Relaxed point defects in CSAl2 (Pna21)

Each is one defect in a periodic cell, named by the atoms that it adds and removes. Nearby atoms may have rearranged, and its site needn't be the most stable one. Unless it was free, the lattice is the bulk crystal's, which may come from another functional.

Al in place of one S atom (Al33C16S15, charge +1), loosely relaxed in r2SCAN:
64
Lattice="-6.0145 -7.0808 5.7278 6.0145 -7.0808 5.7278 -6.0145 7.0808 5.7278" pbc="T T T"
Al 0.699 -2.415 2.4
Al -2.349 -1.153 2.391
C -0.47 -0.924 2.871
Al -3.386 -2.896 4.788
Al -0.311 -0.737 4.802
Al -3.733 -5.888 5.213
Al 2.314 -5.921 5.247
Al -0.721 -4.693 5.244
Al -3.647 1.214 5.262
C -5.555 -6.244 5.744
C 0.45 -6.192 5.741
C -2.584 -4.413 5.721
C 3.45 -4.432 5.738
S 0.507 -2.698 5.739
S -2.514 -0.846 5.73
C -2.38 2.784 5.736
S -5.498 4.428 5.736
S -5.531 -2.645 5.751
C -5.515 1.008 5.753
Al 3.308 -4.162 7.647
Al -5.662 -6.52 7.656
Al 0.319 -6.436 7.689
Al -2.706 -4.172 7.654
Al -5.667 0.712 7.658
Al -2.567 2.952 7.742
Al -5.334 -2.368 8.123
Al 0.676 -2.401 8.104
Al -8.339 -1.118 8.082
Al -2.323 -1.132 8.108
Al 0.548 -9.459 8.224
Al -2.255 -8.248 8.156
S -6.514 -4.457 8.494
C -6.467 -0.836 8.502
C -3.448 -9.72 8.614
C 2.474 -9.706 8.584
S -3.514 -6.203 8.587
S 2.519 -6.165 8.617
S -0.522 -4.399 8.589
C -3.472 -2.635 8.576
C -0.462 -0.908 8.589
S -3.498 0.909 8.585
S -6.558 2.683 8.602
C -0.452 -7.855 8.725
Al -6.261 -0.565 10.391
Al -3.313 -9.988 10.537
Al -9.385 -2.861 10.48
Al -3.323 -2.896 10.479
Al -0.339 -0.643 10.511
Al -0.299 -7.626 10.614
Al -6.739 -5.014 10.67
Al -3.696 -5.943 10.947
Al -0.695 -11.811 11.037
Al -0.715 -4.634 10.963
S -2.503 -7.939 11.466
C -5.546 -6.272 11.453
C -2.608 -4.405 11.458
S -8.441 -0.92 11.464
S -2.555 -0.893 11.46
Al -6.776 -2.755 11.802
Al -5.701 -6.466 13.401
Al -2.75 -4.14 13.39
C -3.46 -9.712 14.3
S -3.519 -6.194 14.314
S -6.505 -4.532 14.463

Al in place of one S atom (Al33C16S15, charge +3), loosely relaxed in r2SCAN:
64
Lattice="-6.0145 -7.0808 5.7278 6.0145 -7.0808 5.7278 -6.0145 7.0808 5.7278" pbc="T T T"
Al 0.688 -2.36 2.36
Al -2.343 -1.102 2.355
C -0.487 -0.891 2.835
Al -3.343 -2.916 4.743
Al -0.344 -0.627 4.758
Al -3.718 -5.975 5.208
Al 2.285 -5.914 5.216
Al -0.692 -4.693 5.23
Al -3.749 1.176 5.214
C -2.574 -4.457 5.608
S -5.539 -2.648 5.608
S -2.546 -0.864 5.611
C -5.585 -6.197 5.712
C 0.438 -6.201 5.744
C 3.424 -4.427 5.719
S 0.466 -2.656 5.713
C -2.59 2.664 5.716
S -5.542 4.447 5.713
C -5.611 0.936 5.765
Al -2.693 -4.198 7.515
Al -5.718 -6.448 7.64
Al 3.303 -4.167 7.642
Al -2.728 2.934 7.64
Al 0.305 -6.469 7.67
Al -5.665 0.606 7.683
Al -2.312 -1.077 7.944
Al -2.362 -8.212 8.108
Al -5.324 -2.415 8.149
Al 0.678 -2.396 8.079
Al -8.336 -1.182 8.108
C 2.449 -9.767 8.429
C -3.422 -2.625 8.379
C -3.482 -9.716 8.588
S -3.536 -6.165 8.556
S 2.468 -6.205 8.568
S -6.518 -4.4 8.585
S -0.57 -4.394 8.616
C -6.461 -0.922 8.603
C -0.478 -0.894 8.557
S -3.514 0.884 8.566
S -6.482 2.66 8.589
Al 0.492 -9.497 8.712
C -0.53 -7.907 8.654
Al -2.777 -2.913 10.112
Al -3.368 -9.986 10.513
Al -9.362 -2.905 10.496
Al -6.362 -0.604 10.519
Al -0.312 -0.615 10.475
Al -0.441 -7.609 10.573
Al -3.752 -5.921 10.91
Al -6.777 -4.731 10.936
Al -0.743 -11.799 10.967
Al -0.692 -4.63 11.04
C -5.592 -6.172 11.442
S -2.579 -0.933 11.407
S -2.561 -7.921 11.472
C -2.685 -4.308 11.491
S -8.503 -0.912 11.454
Al -4.302 -2.907 12.145
Al -5.696 -6.463 13.365
Al -2.58 -4.299 13.511
C -3.483 -9.739 14.305
S -3.516 -6.238 14.296
S -6.574 -4.455 14.315

Al in place of one S atom (Al33C16S15, charge +5), loosely relaxed in r2SCAN:
64
Lattice="-6.0145 -7.0808 5.7278 6.0145 -7.0808 5.7278 -6.0145 7.0808 5.7278" pbc="T T T"
Al 0.695 -2.349 2.354
Al -2.304 -1.005 2.509
C -0.446 -0.873 2.863
Al -3.361 -2.89 4.809
Al -0.291 -0.661 4.782
Al -3.755 -5.981 5.207
Al 2.235 -5.874 5.192
Al -3.789 1.167 5.214
Al -0.697 -4.627 5.252
C -2.594 -4.465 5.575
S -5.56 -2.654 5.589
S -2.545 -0.861 5.601
C -5.615 -6.194 5.714
C 0.397 -6.164 5.744
C 3.408 -4.427 5.7
S 0.471 -2.656 5.727
C -2.635 2.652 5.711
S -5.553 4.455 5.719
C -5.625 0.89 5.763
Al -2.765 -4.215 7.472
Al -5.711 -6.437 7.643
Al 3.282 -4.164 7.617
Al -2.733 2.928 7.635
Al 0.281 -6.492 7.652
Al -5.654 0.583 7.673
Al -2.348 -1.076 7.947
Al -2.365 -8.223 8.101
Al 0.666 -2.391 8.083
Al -8.36 -1.208 8.061
Al -5.347 -2.412 8.174
C -3.452 -2.638 8.373
C 2.515 -9.761 8.477
C -3.485 -9.72 8.575
C -0.516 -7.946 8.615
S -3.532 -6.159 8.563
S 2.429 -6.182 8.572
S -6.543 -4.407 8.578
C -6.496 -0.918 8.591
C -0.511 -0.906 8.559
S -3.523 0.877 8.567
S -6.445 2.648 8.6
Al 0.516 -9.529 8.726
S -0.635 -4.353 8.672
Al -2.512 -3.064 9.933
Al -6.54 -0.383 10.425
Al -3.362 -9.979 10.496
Al -0.458 -7.631 10.546
Al -9.374 -2.915 10.472
Al -0.276 -0.615 10.455
Al -6.929 -4.931 10.831
Al -0.767 -11.807 10.943
Al -3.778 -5.888 10.92
Al -0.643 -4.644 11.121
S -2.578 -7.899 11.444
C -5.611 -6.165 11.444
S -8.541 -0.909 11.447
S -2.636 -0.917 11.423
C -2.658 -4.284 11.527
Al -3.577 -2.714 12.282
Al -5.745 -6.458 13.362
Al -2.547 -4.422 13.654
C -3.501 -9.749 14.29
S -3.563 -6.294 14.306
S -6.566 -4.448 14.284

Al in place of one S atom (Al33C16S15, charge -1, atomic moments summing to 0.8 μB), relaxed in r2SCAN:
64
Lattice="-6.0145 -7.0808 5.7278 6.0145 -7.0808 5.7278 -6.0145 7.0808 5.7278" pbc="T T T"
Al 0.703 -2.398 2.358
Al -2.307 -1.156 2.385
C -0.435 -0.898 2.85
Al -3.353 -2.916 4.827
Al -0.325 -0.661 4.778
Al -3.706 -5.945 5.234
Al 2.319 -5.936 5.24
Al -0.698 -4.675 5.214
Al -3.733 1.129 5.213
C -5.562 -6.19 5.73
C 0.45 -6.154 5.714
C -2.556 -4.454 5.701
C 3.446 -4.425 5.727
S 0.494 -2.665 5.721
S -2.504 -0.869 5.705
C -5.578 0.897 5.703
C -2.618 2.62 5.729
S -5.512 4.424 5.71
S -5.519 -2.663 5.772
Al 0.32 -6.494 7.635
Al -2.646 -4.175 7.613
Al -5.687 0.658 7.616
Al -5.681 -6.454 7.651
Al 3.333 -4.167 7.65
Al -2.668 2.902 7.659
Al -2.299 -8.229 8.104
Al 0.703 -2.398 8.11
Al -8.345 -1.128 8.069
Al -2.271 -1.13 8.061
Al 0.68 -9.495 8.173
Al -5.303 -2.377 8.345
C -3.372 -2.637 8.491
C -6.499 -0.83 8.507
C -3.449 -9.731 8.578
C 2.584 -9.721 8.645
C -0.466 -7.952 8.645
S -3.51 -6.182 8.583
S 2.504 -6.208 8.568
S -6.536 -4.451 8.579
S -0.481 -4.431 8.573
C -0.424 -0.891 8.592
S -3.51 0.873 8.583
S -6.514 2.674 8.567
Al -3.266 -2.903 10.411
Al -6.336 -0.555 10.423
Al -3.334 -9.994 10.51
Al -9.328 -2.906 10.52
Al -0.325 -0.618 10.521
Al -0.346 -7.726 10.559
Al -0.688 -4.687 10.944
Al -0.695 -11.763 10.993
Al -3.73 -5.898 10.955
Al -6.784 -4.789 10.958
S -2.544 -7.957 11.438
C -2.546 -4.425 11.436
S -8.526 -0.872 11.446
S -2.485 -0.871 11.449
C -5.576 -6.239 11.46
Al -5.52 -2.672 11.459
Al -5.683 -6.444 13.397
Al -2.711 -4.131 13.362
C -3.444 -9.725 14.316
S -3.512 -6.18 14.3
S -6.546 -4.47 14.387

Al in place of one S atom (Al33C16S15, charge -3), loosely relaxed in r2SCAN:
64
Lattice="-6.0145 -7.0808 5.7278 6.0145 -7.0808 5.7278 -6.0145 7.0808 5.7278" pbc="T T T"
Al 0.708 -2.402 2.336
Al -2.29 -1.155 2.362
C -0.421 -0.9 2.836
Al -3.383 -2.907 4.82
Al -0.329 -0.652 4.768
Al -3.722 -5.929 5.231
Al 2.303 -5.936 5.233
Al -0.711 -4.649 5.206
Al -3.734 1.098 5.209
C -5.572 -6.174 5.706
C 0.436 -6.096 5.708
C -2.57 -4.439 5.705
C 3.436 -4.423 5.701
S -5.533 -2.673 5.702
S 0.493 -2.656 5.715
S -2.502 -0.881 5.71
C -5.566 0.848 5.699
C -2.639 2.574 5.72
S -5.494 4.416 5.694
Al 0.318 -6.49 7.609
Al -5.696 -6.44 7.626
Al 3.35 -4.173 7.628
Al -2.675 -4.15 7.623
Al -5.687 0.613 7.612
Al -2.659 2.894 7.632
Al 0.734 -9.437 8.053
Al -2.294 -8.223 8.084
Al 0.712 -2.402 8.116
Al -2.276 -1.158 8.085
Al -8.322 -1.129 8.068
S -6.565 -4.494 8.53
C -3.443 -9.734 8.561
C 2.608 -9.713 8.64
C -0.464 -7.944 8.625
S -3.52 -6.175 8.584
S 2.502 -6.214 8.555
S -0.478 -4.432 8.572
C -3.37 -2.642 8.552
C -0.419 -0.895 8.589
C -6.507 -0.814 8.552
S -3.505 0.867 8.583
S -6.501 2.674 8.56
Al -5.317 -2.384 8.798
Al -3.339 -9.988 10.496
Al -0.346 -7.762 10.543
Al -9.256 -2.92 10.516
Al -3.315 -2.949 10.509
Al -6.357 -0.573 10.514
Al -0.324 -0.614 10.517
Al -0.654 -4.724 10.944
Al -0.692 -11.736 10.967
Al -3.764 -5.852 10.962
Al -6.74 -4.7 10.975
S -2.553 -7.964 11.432
Al -5.559 -2.669 11.389
C -5.595 -6.259 11.453
C -2.482 -4.47 11.453
S -2.45 -0.852 11.451
S -8.59 -0.827 11.457
Al -5.694 -6.447 13.375
Al -2.701 -4.13 13.353
C -3.428 -9.731 14.309
S -3.518 -6.176 14.298
S -6.538 -4.458 14.346

Al in place of one S atom (Al33C16S15, charge +2, atomic moments summing to 0.3 μB), loosely relaxed in r2SCAN:
64
Lattice="-6.0145 -7.0808 5.7278 6.0145 -7.0808 5.7278 -6.0145 7.0808 5.7278" pbc="T T T"
Al -2.351 -1.118 2.313
Al 0.687 -2.364 2.352
C -0.491 -0.895 2.827
Al -3.338 -2.919 4.738
Al -0.362 -0.639 4.75
Al -3.689 -5.957 5.224
Al 2.316 -5.916 5.226
Al -0.679 -4.699 5.229
Al -3.764 1.184 5.214
C -2.551 -4.442 5.633
S -5.532 -2.64 5.621
S -2.552 -0.862 5.618
C -5.546 -6.185 5.725
C 0.461 -6.208 5.733
C 3.434 -4.412 5.735
S 0.475 -2.662 5.713
C -5.64 0.966 5.741
C -2.594 2.658 5.726
S -5.544 4.445 5.707
Al -2.66 -4.171 7.55
Al -5.706 -6.447 7.648
Al 0.323 -6.476 7.661
Al 3.318 -4.163 7.658
Al -5.676 0.625 7.66
Al -2.725 2.926 7.651
Al -2.284 -1.084 7.962
Al -2.351 -8.218 8.099
Al -5.309 -2.406 8.13
Al 0.687 -2.399 8.087
Al -8.332 -1.173 8.111
C 2.455 -9.763 8.433
C -3.406 -2.606 8.389
C -3.48 -9.715 8.588
C -0.517 -7.921 8.641
S -3.52 -6.17 8.556
S 2.48 -6.203 8.573
S -6.507 -4.398 8.607
S -0.541 -4.421 8.588
C -6.456 -0.911 8.579
C -0.448 -0.888 8.558
S -3.519 0.886 8.561
S -6.489 2.666 8.585
Al 0.506 -9.519 8.656
Al -3.068 -2.751 10.243
Al -3.36 -9.984 10.516
Al -9.361 -2.906 10.509
Al -6.31 -0.614 10.492
Al -0.298 -0.595 10.482
Al -0.426 -7.616 10.562
Al -3.746 -5.948 10.899
Al -0.728 -11.8 10.996
Al -6.757 -4.709 10.993
Al -0.759 -4.606 10.984
C -5.587 -6.203 11.439
S -8.471 -0.915 11.446
S -2.46 -0.827 11.396
S -2.553 -7.929 11.467
C -2.735 -4.31 11.471
Al -4.59 -3.24 12.072
Al -5.68 -6.463 13.369
Al -2.591 -4.264 13.475
C -3.472 -9.734 14.316
S -3.499 -6.223 14.3
S -6.592 -4.484 14.376

Al in place of one S atom (Al33C16S15, charge +4, atomic moments summing to 0.3 μB), loosely relaxed in r2SCAN:
64
Lattice="-6.0145 -7.0808 5.7278 6.0145 -7.0808 5.7278 -6.0145 7.0808 5.7278" pbc="T T T"
Al 0.695 -2.356 2.36
Al -2.316 -1.066 2.42
C -0.463 -0.884 2.848
Al -3.355 -2.902 4.775
Al -0.317 -0.654 4.769
Al -3.738 -5.971 5.207
Al 2.263 -5.903 5.208
Al -0.696 -4.649 5.244
Al -3.775 1.165 5.21
C -2.585 -4.458 5.596
S -5.551 -2.651 5.603
S -2.546 -0.863 5.606
C -5.602 -6.195 5.713
C 0.416 -6.173 5.748
C 3.417 -4.432 5.709
S 0.47 -2.655 5.724
C -2.623 2.655 5.714
S -5.546 4.449 5.72
C -5.621 0.908 5.763
Al -2.729 -4.205 7.497
Al -5.711 -6.443 7.642
Al 3.29 -4.168 7.629
Al -2.731 2.929 7.64
Al 0.288 -6.475 7.666
Al -5.658 0.594 7.676
Al -2.329 -1.076 7.942
Al -2.364 -8.216 8.109
Al 0.671 -2.395 8.083
Al -8.352 -1.194 8.081
Al -5.332 -2.41 8.161
C -3.434 -2.629 8.38
C 2.492 -9.762 8.462
C -3.48 -9.719 8.584
C -0.523 -7.927 8.634
S -3.534 -6.159 8.563
S 2.451 -6.201 8.567
S -6.531 -4.401 8.586
S -0.605 -4.37 8.649
C -6.481 -0.919 8.595
C -0.494 -0.901 8.562
S -3.517 0.877 8.568
S -6.459 2.652 8.596
Al 0.507 -9.515 8.683
Al -2.605 -2.989 10.017
Al -3.365 -9.986 10.507
Al -9.371 -2.91 10.484
Al -0.293 -0.617 10.469
Al -6.472 -0.458 10.461
Al -0.448 -7.63 10.559
Al -3.768 -5.894 10.919
Al -6.881 -4.876 10.868
Al -0.753 -11.8 10.953
Al -0.671 -4.642 11.086
C -5.604 -6.178 11.442
S -2.623 -0.952 11.421
S -2.572 -7.91 11.457
C -2.674 -4.284 11.517
S -8.524 -0.91 11.452
Al -3.928 -2.767 12.217
Al -5.717 -6.46 13.366
Al -2.556 -4.35 13.577
C -3.492 -9.745 14.298
S -3.534 -6.259 14.299
S -6.57 -4.452 14.296

Al in place of one S atom (Al33C16S15, charge -2, atomic moments summing to 0.4 μB), loosely relaxed in r2SCAN:
64
Lattice="-6.0145 -7.0808 5.7278 6.0145 -7.0808 5.7278 -6.0145 7.0808 5.7278" pbc="T T T"
Al 0.704 -2.405 2.344
Al -2.303 -1.156 2.374
C -0.432 -0.907 2.836
Al -3.387 -2.913 4.819
Al -0.332 -0.663 4.767
Al -3.697 -5.946 5.228
Al 2.317 -5.918 5.236
Al -0.704 -4.639 5.213
Al -3.74 1.116 5.214
C -5.552 -6.191 5.707
C 0.453 -6.083 5.722
C -2.564 -4.443 5.702
C 3.453 -4.418 5.705
S -5.528 -2.668 5.726
S 0.494 -2.658 5.714
S -2.513 -0.881 5.703
C -5.585 0.877 5.709
C -2.622 2.59 5.717
S -5.507 4.418 5.698
Al -5.693 -6.456 7.626
Al 0.319 -6.48 7.626
Al -2.67 -4.168 7.619
Al 3.343 -4.172 7.63
Al -5.686 0.621 7.622
Al -2.659 2.899 7.637
Al 0.697 -9.437 8.099
Al -2.301 -8.223 8.097
Al 0.705 -2.402 8.107
Al -8.33 -1.135 8.083
Al -2.282 -1.142 8.066
S -6.562 -4.496 8.529
C -3.374 -2.642 8.528
C -3.447 -9.733 8.566
C 2.584 -9.716 8.634
C -0.474 -7.932 8.639
S -3.52 -6.181 8.581
S 2.499 -6.212 8.561
S -0.487 -4.428 8.58
C -0.428 -0.897 8.585
C -6.501 -0.828 8.561
S -3.508 0.869 8.582
S -6.512 2.67 8.562
Al -5.32 -2.404 8.678
Al -3.332 -9.989 10.499
Al -9.301 -2.928 10.514
Al -3.259 -2.892 10.454
Al -0.32 -0.615 10.509
Al -6.29 -0.528 10.49
Al -0.348 -7.747 10.555
Al -0.69 -4.704 10.95
Al -0.677 -11.743 10.974
Al -3.754 -5.89 10.958
Al -6.732 -4.739 10.963
S -2.546 -7.961 11.444
C -2.545 -4.433 11.446
Al -5.555 -2.686 11.413
S -2.463 -0.852 11.448
C -5.584 -6.275 11.451
S -8.519 -0.873 11.451
Al -5.692 -6.452 13.377
Al -2.71 -4.133 13.368
C -3.44 -9.733 14.31
S -3.513 -6.185 14.298
S -6.536 -4.461 14.353

Al in place of one C atom (Al33C15S16, charge -1), loosely relaxed in r2SCAN:
64
Lattice="-6.0145 -7.0808 5.7278 6.0145 -7.0808 5.7278 -6.0145 7.0808 5.7278" pbc="T T T"
Al 0.673 -2.352 2.355
Al -2.326 -1.168 2.408
C -0.515 -0.975 3.035
Al -3.346 -2.931 4.788
Al -0.39 -0.654 4.926
Al -3.278 -5.883 5.113
Al 2.33 -5.935 5.23
Al -0.551 -4.629 5.222
Al -3.737 1.17 5.228
Al -5.46 -6.201 5.746
C 0.475 -6.201 5.711
C -2.358 -4.309 5.729
C 3.311 -4.343 5.721
S -5.521 -2.59 5.713
S 0.54 -2.62 5.734
S -2.594 -0.859 5.716
C -5.58 0.891 5.725
C -2.603 2.657 5.721
S -5.546 4.337 5.711
Al 0.338 -6.459 7.637
Al -2.66 -4.189 7.646
Al -5.682 0.624 7.646
Al -2.718 2.939 7.633
Al 3.317 -4.154 7.655
Al -5.715 -6.468 8.038
Al -2.375 -1.192 8.024
Al 0.692 -9.48 8.088
Al -2.299 -8.205 8.098
Al -5.338 -2.421 8.094
Al 0.703 -2.442 8.063
Al -8.304 -1.158 8.085
C -0.514 -0.997 8.427
C 2.544 -9.757 8.591
C -3.474 -9.689 8.552
C -0.431 -7.97 8.582
S 2.508 -6.198 8.572
S -0.48 -4.449 8.59
C -3.481 -2.688 8.571
C -6.443 -0.896 8.581
S -3.497 0.88 8.581
S -6.484 2.661 8.574
S -3.438 -6.194 8.698
S -6.569 -4.372 8.699
Al -0.472 -0.855 10.35
Al -3.393 -9.917 10.483
Al -0.306 -7.698 10.509
Al -9.364 -2.892 10.518
Al -3.356 -2.932 10.505
Al -6.29 -0.652 10.508
Al -0.88 -11.568 10.875
Al -3.696 -5.935 11.031
Al -6.735 -4.661 11.031
Al -0.699 -4.705 10.971
S -2.484 -7.965 11.444
S -8.398 -0.922 11.442
C -5.583 -6.178 11.494
C -2.553 -4.417 11.45
S -5.493 -2.673 11.458
S -2.572 -0.928 11.455
Al -5.707 -6.464 13.434
Al -2.66 -4.158 13.365
S -3.431 -6.212 14.223
S -6.567 -4.375 14.241
C -3.457 -9.712 14.322
